Relaxed structures from a DFT study of Au on Al's site at the top of the slip by 1/6[11-2] on (111) in Al (Fm-3m)

They can include metastable forms and reference structures, such as a clean host or a free molecule. Learned potentials proposed many of the starting structures, and made any amorphous part.

A guest at one site (Al119Au), relaxed in r2SCAN with the slip held:
120
Lattice="8.4746 -4.8928 0 0 9.7857 0 -0.5367 1.3211 23.1766" pbc="T T T"
Al 5.65 -1.631 1.098
Al 1.413 0.816 1.098
Al 4.237 0.815 1.097
Al 7.063 0.815 1.1
Al -0.001 3.262 1.097
Al 2.825 3.261 1.099
Al 5.651 3.262 1.098
Al 1.412 5.71 1.099
Al 4.237 5.709 1.1
Al 7.061 5.708 1.099
Al 0 8.155 1.1
Al 2.824 8.154 1.097
Al 4.237 -0.817 3.403
Al 7.065 -0.818 3.402
Al -0.001 1.631 3.402
Al 2.825 1.631 3.411
Al 5.651 1.631 3.405
Al 1.411 4.078 3.404
Al 4.239 4.079 3.404
Al 7.06 4.076 3.403
Al 0 6.524 3.403
Al 2.824 6.527 3.402
Al 5.65 6.523 3.403
Al 1.412 8.969 3.403
Al 7.064 -2.452 5.715
Al 2.825 0.001 5.722
Al 5.659 -0.005 5.704
Al 1.413 2.446 5.722
Al 4.239 2.448 5.722
Al 7.062 2.445 5.72
Al 0.001 4.894 5.718
Al 2.825 4.902 5.704
Al 5.648 4.893 5.72
Al 1.408 7.343 5.715
Al 4.239 7.339 5.717
Al -0.008 9.782 5.706
Al 5.647 -1.631 8.026
Al 1.402 0.81 8.006
Al 4.253 0.808 7.998
Al 7.052 0.822 8.036
Al -0.016 3.266 8.02
Al 2.826 3.279 7.997
Al 5.665 3.27 8.026
Al 1.411 5.705 8.026
Al 4.237 5.696 8.036
Al 7.072 5.708 8.039
Al 2.82 8.139 8.02
Al 0.005 8.164 8.039
Au 2.858 1.65 10.213
Al 4.233 -0.837 10.32
Al 7.054 -0.82 10.342
Al 1.392 4.085 10.32
Al -0.01 6.533 10.348
Al 2.816 6.519 10.342
Al 5.653 6.51 10.348
Al 0.02 1.627 10.362
Al 5.641 1.636 10.356
Al 4.237 4.066 10.356
Al 7.059 4.076 10.363
Al 1.419 8.99 10.362
Al 5.112 -1.929 12.716
Al 7.944 -1.943 12.723
Al 3.684 0.523 12.678
Al 6.524 0.51 12.722
Al 2.295 2.929 12.678
Al 7.943 2.945 12.744
Al 0.885 5.391 12.714
Al 3.704 5.395 12.721
Al 6.523 5.406 12.743
Al 2.29 7.852 12.723
Al 0.839 0.484 12.77
Al 5.142 2.968 12.762
Al 3.702 -1.121 15.036
Al 6.525 -1.121 15.04
Al 2.29 1.322 15.02
Al 5.109 1.318 15.046
Al 7.938 1.319 15.044
Al 0.88 3.767 15.036
Al 3.696 3.765 15.046
Al 2.292 6.212 15.04
Al 5.112 6.216 15.044
Al 7.932 -3.567 15.058
Al 6.529 3.769 15.061
Al 0.877 8.653 15.058
Al 7.94 -0.313 17.349
Al 3.699 7.032 17.349
Al 6.522 -2.754 17.354
Al 2.29 -0.307 17.352
Al 5.115 -0.311 17.353
Al 0.878 2.137 17.351
Al 3.698 2.135 17.353
Al 6.526 2.133 17.352
Al 2.288 4.584 17.353
Al 5.11 4.585 17.352
Al 7.939 4.584 17.36
Al 0.876 7.026 17.354
Al 5.112 -1.942 19.661
Al 7.938 -1.941 19.659
Al 0.876 0.506 19.662
Al 3.701 0.506 19.663
Al 6.526 0.505 19.661
Al 2.289 2.952 19.663
Al 5.114 2.952 19.659
Al 7.938 2.951 19.663
Al 0.875 5.398 19.662
Al 3.701 5.399 19.661
Al 6.524 5.399 19.663
Al 2.288 7.845 19.659
Al 7.938 -3.571 21.967
Al 3.701 -1.126 21.966
Al 6.525 -1.126 21.967
Al 2.289 1.322 21.966
Al 5.114 1.321 21.966
Al 7.938 1.321 21.967
Al 0.876 3.767 21.965
Al 3.701 3.768 21.965
Al 6.526 3.767 21.967
Al 2.288 6.214 21.967
Al 5.112 6.214 21.967
Al 0.875 8.661 21.966

A guest at one site (Al119Au), relaxed in r2SCAN with the slip held:
120
Lattice="8.4746 -4.8928 0 0 9.7857 0 -0.5367 1.3211 23.1766" pbc="T T T"
Al 5.652 -1.633 1.094
Al 1.412 0.815 1.103
Al 4.238 0.815 1.097
Al 7.062 0.815 1.094
Al -0.001 3.262 1.096
Al 2.826 3.263 1.096
Al 5.647 3.26 1.095
Al 1.412 5.712 1.094
Al 4.237 5.709 1.094
Al 7.061 5.709 1.096
Al 0 8.154 1.096
Al 2.825 8.154 1.096
Al 4.244 -0.819 3.395
Al 7.064 -0.815 3.405
Al 0 1.631 3.412
Al 2.824 1.631 3.412
Al 5.649 1.629 3.405
Al 1.412 4.084 3.395
Al 4.235 4.078 3.405
Al 7.057 4.075 3.396
Al -0.002 6.525 3.405
Al 2.826 6.525 3.405
Al 5.651 6.521 3.405
Al 1.412 8.971 3.412
Al 7.051 -2.441 5.714
Al 2.835 -0.005 5.697
Al 5.643 0.002 5.72
Al 1.413 2.457 5.697
Al 4.248 2.453 5.712
Al 7.067 2.452 5.721
Al 0.001 4.885 5.719
Al 2.822 4.885 5.72
Al 5.656 4.894 5.721
Al 1.411 7.327 5.715
Al 4.232 7.344 5.72
Al -0.007 9.782 5.703
Al 5.645 -1.631 8.026
Au 1.425 0.823 7.96
Al 4.24 0.817 8.024
Al 7.061 0.815 8.025
Al -0.004 3.26 8.025
Al 2.827 3.262 8.024
Al 5.651 3.263 8.023
Al 1.41 5.705 8.026
Al 4.237 5.707 8.024
Al 7.062 5.707 8.028
Al -0.001 8.156 8.028
Al 2.821 8.152 8.024
Al 4.241 -0.819 10.346
Al 7.065 -0.82 10.336
Al 0.001 1.628 10.343
Al 5.647 1.632 10.333
Al 1.411 4.082 10.345
Al 4.237 4.074 10.333
Al 7.059 4.076 10.346
Al 0 6.531 10.338
Al 2.823 6.529 10.337
Al 5.655 6.52 10.338
Al 1.41 8.973 10.343
Al 2.824 1.63 10.356
Al 5.114 -1.939 12.727
Al 7.936 -1.938 12.732
Al 0.876 0.505 12.714
Al 3.7 0.504 12.738
Al 6.524 0.51 12.722
Al 2.286 2.952 12.738
Al 5.112 2.951 12.724
Al 7.937 2.951 12.729
Al 0.879 5.399 12.728
Al 3.704 5.395 12.722
Al 6.524 5.398 12.73
Al 2.29 7.842 12.732
Al 7.938 -3.572 15.045
Al 3.703 -1.127 15.05
Al 6.526 -1.124 15.044
Al 2.285 1.319 15.049
Al 5.114 1.321 15.044
Al 7.938 1.32 15.044
Al 3.701 3.769 15.044
Al 6.525 3.768 15.045
Al 2.289 6.214 15.044
Al 5.112 6.214 15.044
Al 0.875 8.661 15.046
Al 0.876 3.77 15.05
Al 6.525 -2.756 17.349
Al 3.7 2.137 17.349
Al 0.876 7.029 17.349
Al 2.288 -0.31 17.354
Al 5.114 -0.309 17.352
Al 7.937 -0.31 17.352
Al 0.875 2.136 17.354
Al 6.526 2.136 17.353
Al 2.289 4.583 17.352
Al 5.113 4.583 17.352
Al 7.937 4.583 17.352
Al 3.701 7.028 17.352
Al 5.113 -1.942 19.66
Al 7.938 -1.941 19.658
Al 0.876 0.506 19.659
Al 3.701 0.506 19.659
Al 6.525 0.506 19.661
Al 2.289 2.952 19.657
Al 5.113 2.952 19.661
Al 7.937 2.952 19.659
Al 0.876 5.399 19.661
Al 3.701 5.398 19.661
Al 6.525 5.399 19.66
Al 2.288 7.844 19.659
Al 7.938 -3.572 21.965
Al 3.701 -1.125 21.965
Al 6.525 -1.125 21.965
Al 2.287 1.321 21.965
Al 5.114 1.321 21.967
Al 7.938 1.322 21.966
Al 0.876 3.766 21.965
Al 3.702 3.768 21.965
Al 6.526 3.768 21.966
Al 2.288 6.214 21.967
Al 5.113 6.214 21.965
Al 0.875 8.66 21.964

A guest at one site (Al119Au), relaxed in r2SCAN with the slip held:
120
Lattice="8.4746 -4.8928 0 0 9.7857 0 -0.5367 1.3211 23.1766" pbc="T T T"
Al 5.651 -1.633 1.098
Al 1.412 0.817 1.107
Al 4.242 0.813 1.09
Al 7.065 0.816 1.097
Al 0.001 3.261 1.107
Al 2.823 3.261 1.108
Al 5.649 3.259 1.098
Al 1.412 5.713 1.09
Al 4.235 5.708 1.098
Al 7.057 5.706 1.09
Al -0.001 8.157 1.097
Al 2.827 8.157 1.097
Al 4.233 -0.81 3.409
Al 7.052 -0.809 3.403
Al -0.005 1.629 3.397
Al 2.829 1.629 3.398
Al 5.642 1.633 3.408
Al 1.413 4.081 3.398
Al 4.247 4.083 3.403
Al 7.067 4.083 3.41
Al 0.002 6.516 3.408
Al 2.823 6.516 3.408
Al 5.657 6.526 3.409
Al 1.413 8.959 3.403
Al 7.06 -2.446 5.717
Al 2.827 -0.001 5.716
Al 5.65 0 5.716
Au 1.409 2.443 5.706
Al 4.24 2.447 5.715
Al 7.062 2.447 5.715
Al 0 4.895 5.716
Al 2.827 4.894 5.715
Al 5.65 4.893 5.716
Al 1.413 7.34 5.716
Al 4.237 7.339 5.715
Al -0.001 9.784 5.717
Al 5.656 -1.633 8.021
Al 1.413 0.811 8.029
Al 4.246 0.81 8.025
Al 7.066 0.81 8.02
Al -0.004 3.264 8.028
Al 2.829 3.264 8.028
Al 5.643 3.26 8.02
Al 1.412 5.718 8.025
Al 4.233 5.703 8.019
Al 7.054 5.704 8.026
Al 0.002 8.162 8.021
Al 2.822 8.162 8.021
Al 4.233 -0.817 10.34
Al 7.057 -0.813 10.347
Al 0.002 1.632 10.333
Al 2.824 1.631 10.333
Al 5.647 1.636 10.341
Al 1.413 4.076 10.333
Al 4.242 4.08 10.349
Al 7.066 4.078 10.339
Al -0.003 6.521 10.34
Al 2.828 6.519 10.341
Al 5.652 6.527 10.339
Al 1.412 8.966 10.347
Al 5.113 -1.94 12.727
Al 7.937 -1.942 12.729
Al 0.874 0.506 12.729
Al 3.702 0.506 12.728
Al 6.526 0.508 12.728
Al 2.287 2.951 12.727
Al 5.114 2.95 12.731
Al 7.939 2.952 12.727
Al 0.877 5.398 12.728
Al 3.7 5.4 12.731
Al 6.524 5.398 12.727
Al 2.29 7.844 12.728
Al 7.937 -3.572 15.044
Al 3.701 -1.126 15.043
Al 6.526 -1.125 15.042
Al 2.288 1.322 15.045
Al 5.113 1.321 15.044
Al 7.938 1.321 15.043
Al 0.876 3.767 15.044
Al 3.7 3.768 15.043
Al 6.526 3.767 15.045
Al 2.289 6.214 15.044
Al 5.113 6.215 15.045
Al 0.876 8.66 15.042
Al 6.525 -2.756 17.35
Al 2.288 -0.31 17.349
Al 7.938 -0.31 17.348
Al 0.876 2.138 17.349
Al 3.701 2.137 17.349
Al 2.288 4.583 17.348
Al 7.937 4.583 17.35
Al 5.113 -0.311 17.35
Al 6.525 2.137 17.351
Al 5.113 4.583 17.351
Al 0.876 7.03 17.351
Al 3.7 7.029 17.351
Al 5.113 -1.941 19.659
Al 7.938 -1.941 19.659
Al 0.875 0.505 19.657
Al 3.701 0.506 19.659
Al 6.525 0.506 19.658
Al 2.288 2.952 19.658
Al 5.114 2.952 19.66
Al 7.938 2.953 19.66
Al 0.876 5.397 19.659
Al 3.702 5.399 19.658
Al 6.526 5.399 19.659
Al 2.288 7.845 19.66
Al 7.938 -3.572 21.964
Al 3.701 -1.125 21.962
Al 6.525 -1.125 21.964
Al 2.288 1.321 21.964
Al 5.115 1.32 21.963
Al 7.937 1.321 21.964
Al 0.875 3.767 21.971
Al 3.701 3.768 21.965
Al 6.526 3.768 21.962
Al 2.289 6.214 21.964
Al 5.111 6.212 21.962
Al 0.876 8.663 21.963

A guest at one site (Al119Au), relaxed in r2SCAN with the slip held:
120
Lattice="8.4746 -4.8928 0 0 9.7857 0 -0.5367 1.3211 23.1766" pbc="T T T"
Al 5.647 -1.626 1.101
Al 1.408 0.814 1.092
Al 4.241 0.813 1.092
Al 7.057 0.816 1.101
Al -0.008 3.266 1.096
Al 2.825 3.266 1.092
Al 5.657 3.266 1.096
Al 1.415 5.703 1.1
Al 4.235 5.703 1.1
Al 7.067 5.709 1.102
Al 2.825 8.146 1.096
Al 0.003 8.159 1.102
Al 4.239 -0.82 3.405
Al 7.062 -0.815 3.405
Al -0.004 1.631 3.406
Au 2.825 1.631 3.409
Al 5.654 1.631 3.405
Al 1.41 4.081 3.405
Al 4.24 4.081 3.405
Al 7.062 4.078 3.406
Al 0 6.524 3.405
Al 2.825 6.524 3.405
Al 5.65 6.523 3.405
Al 1.411 8.967 3.406
Al 7.068 -2.447 5.713
Al 2.825 -0.005 5.723
Al 5.657 -0.005 5.718
Al 1.408 2.449 5.722
Al 4.242 2.448 5.722
Al 7.057 2.446 5.712
Al 0.003 4.888 5.712
Al 2.824 4.901 5.717
Al 5.647 4.889 5.711
Al 1.416 7.345 5.712
Al 4.235 7.345 5.712
Al -0.007 9.781 5.718
Al 5.648 -1.631 8.024
Al 1.415 0.816 8.016
Al 4.236 0.816 8.017
Al 7.06 0.817 8.024
Al -0.003 3.265 8.029
Al 2.825 3.26 8.017
Al 5.653 3.263 8.03
Al 1.411 5.707 8.024
Al 4.238 5.707 8.024
Al 7.063 5.71 8.024
Al 0.002 8.155 8.024
Al 2.826 8.151 8.029
Al 4.238 -0.818 10.343
Al 7.06 -0.815 10.343
Al -0.001 1.632 10.342
Al 2.825 1.631 10.339
Al 5.651 1.631 10.343
Al 1.411 4.079 10.343
Al 4.238 4.079 10.343
Al 7.064 4.079 10.343
Al -0.001 6.524 10.344
Al 2.825 6.521 10.343
Al 5.65 6.524 10.344
Al 1.413 8.969 10.342
Al 5.113 -1.941 12.726
Al 7.938 -1.94 12.725
Al 0.875 0.506 12.726
Al 3.7 0.506 12.727
Al 6.526 0.506 12.726
Al 2.288 2.951 12.728
Al 5.113 2.953 12.726
Al 7.938 2.952 12.727
Al 0.876 5.398 12.726
Al 3.701 5.398 12.726
Al 6.525 5.398 12.727
Al 2.288 7.844 12.725
Al 7.938 -3.572 15.042
Al 3.701 -1.125 15.041
Al 6.526 -1.126 15.042
Al 2.288 1.322 15.041
Al 5.113 1.321 15.041
Al 7.937 1.321 15.043
Al 0.876 3.767 15.041
Al 3.701 3.767 15.04
Al 6.526 3.767 15.043
Al 2.288 6.214 15.042
Al 5.113 6.214 15.042
Al 0.875 8.661 15.042
Al 6.525 -2.756 17.349
Al 2.288 -0.311 17.349
Al 5.113 -0.31 17.349
Al 7.937 -0.31 17.349
Al 0.876 2.136 17.349
Al 3.7 2.136 17.349
Al 2.288 4.582 17.349
Al 5.115 4.583 17.349
Al 7.938 4.584 17.349
Al 0.876 7.03 17.35
Al 6.526 2.136 17.35
Al 3.7 7.03 17.35
Al 5.113 -1.941 19.655
Al 7.937 -1.941 19.657
Al 0.876 0.505 19.657
Al 3.7 0.505 19.657
Al 6.527 0.505 19.656
Al 2.288 2.952 19.661
Al 5.114 2.952 19.658
Al 7.938 2.952 19.655
Al 0.875 5.399 19.658
Al 3.701 5.399 19.657
Al 6.524 5.397 19.656
Al 2.288 7.847 19.656
Al 7.934 -3.573 21.96
Al 3.702 -1.124 21.965
Al 6.527 -1.127 21.965
Al 2.288 1.324 21.972
Al 5.117 1.319 21.96
Al 7.94 1.321 21.965
Al 0.878 3.766 21.972
Al 3.698 3.767 21.972
Al 6.524 3.766 21.965
Al 2.288 6.217 21.96
Al 5.111 6.213 21.965
Al 0.875 8.662 21.965

A guest at one site (Al119Au), relaxed in r2SCAN with the slip held:
120
Lattice="8.4746 -4.8928 0 0 9.7857 0 -0.5367 1.3211 23.1766" pbc="T T T"
Al 5.65 -1.631 1.099
Au 1.413 0.816 1.101
Al 4.242 0.816 1.098
Al 7.062 0.816 1.099
Al -0.002 3.266 1.099
Al 2.827 3.265 1.099
Al 5.65 3.262 1.099
Al 1.412 5.708 1.099
Al 4.237 5.708 1.099
Al 7.057 5.708 1.099
Al -0.002 8.151 1.099
Al 2.827 8.151 1.099
Al 4.245 -0.82 3.408
Al 7.065 -0.82 3.402
Al -0.004 1.633 3.413
Al 2.829 1.633 3.413
Al 5.645 1.631 3.402
Al 1.412 4.086 3.408
Al 4.234 4.073 3.402
Al 7.054 4.073 3.408
Al 0.003 6.529 3.403
Al 2.822 6.529 3.403
Al 5.655 6.523 3.403
Al 1.412 8.966 3.414
Al 7.058 -2.444 5.721
Al 2.823 0 5.71
Al 5.648 0.002 5.716
Al 1.412 2.444 5.71
Al 4.241 2.448 5.722
Al 7.065 2.447 5.716
Al -0.002 4.892 5.716
Al 2.826 4.891 5.716
Al 5.651 4.895 5.716
Al 1.412 7.336 5.721
Al 4.235 7.339 5.716
Al 0.002 9.786 5.709
Al 5.648 -1.631 8.026
Al 1.412 0.815 8.022
Al 4.238 0.815 8.025
Al 7.062 0.815 8.027
Al 0 3.263 8.025
Al 2.825 3.263 8.025
Al 5.652 3.263 8.026
Al 1.412 5.706 8.026
Al 4.237 5.708 8.027
Al 7.062 5.708 8.024
Al -0.001 8.154 8.025
Al 2.825 8.154 8.025
Al 4.238 -0.816 10.34
Al 7.062 -0.816 10.34
Al 0.001 1.631 10.34
Al 2.826 1.631 10.34
Al 5.65 1.631 10.341
Al 1.413 4.078 10.34
Al 4.237 4.077 10.34
Al 7.061 4.077 10.34
Al 0 6.523 10.339
Al 2.824 6.523 10.34
Al 5.649 6.524 10.339
Al 1.412 8.971 10.34
Al 5.113 -1.941 12.726
Al 7.938 -1.941 12.724
Al 0.876 0.507 12.724
Al 3.701 0.506 12.724
Al 6.525 0.505 12.726
Al 2.288 2.952 12.724
Al 5.113 2.952 12.726
Al 7.937 2.952 12.725
Al 0.876 5.398 12.725
Al 3.701 5.399 12.726
Al 6.525 5.398 12.725
Al 2.288 7.845 12.724
Al 7.938 -3.572 15.041
Al 3.701 -1.125 15.042
Al 6.524 -1.125 15.042
Al 2.288 1.32 15.041
Al 5.114 1.321 15.043
Al 7.938 1.322 15.042
Al 0.876 3.767 15.041
Al 3.702 3.768 15.042
Al 6.526 3.768 15.042
Al 2.288 6.215 15.042
Al 5.113 6.214 15.041
Al 0.875 8.659 15.041
Al 6.525 -2.756 17.347
Al 2.288 -0.311 17.348
Al 5.115 -0.31 17.347
Al 7.937 -0.309 17.348
Al 3.701 2.137 17.349
Al 6.525 2.137 17.346
Al 2.289 4.583 17.348
Al 5.111 4.582 17.347
Al 7.938 4.582 17.348
Al 0.876 7.031 17.347
Al 3.701 7.029 17.346
Al 0.876 2.136 17.352
Al 5.115 -1.943 19.658
Al 7.94 -1.942 19.666
Al 0.876 0.509 19.666
Al 3.704 0.504 19.653
Al 6.528 0.506 19.658
Al 2.286 2.951 19.666
Al 5.112 2.95 19.658
Al 7.937 2.954 19.658
Al 0.876 5.402 19.653
Al 3.698 5.398 19.659
Al 6.522 5.397 19.653
Al 2.289 7.846 19.658
Al 7.935 -3.573 21.96
Al 3.698 -1.121 21.969
Al 6.518 -1.121 21.963
Al 2.291 1.319 21.959
Al 5.107 1.322 21.969
Al 7.94 1.316 21.969
Al 0.876 3.771 21.959
Al 3.708 3.772 21.964
Al 6.528 3.772 21.97
Al 2.286 6.208 21.968
Al 5.118 6.214 21.969
Al 0.876 8.652 21.964
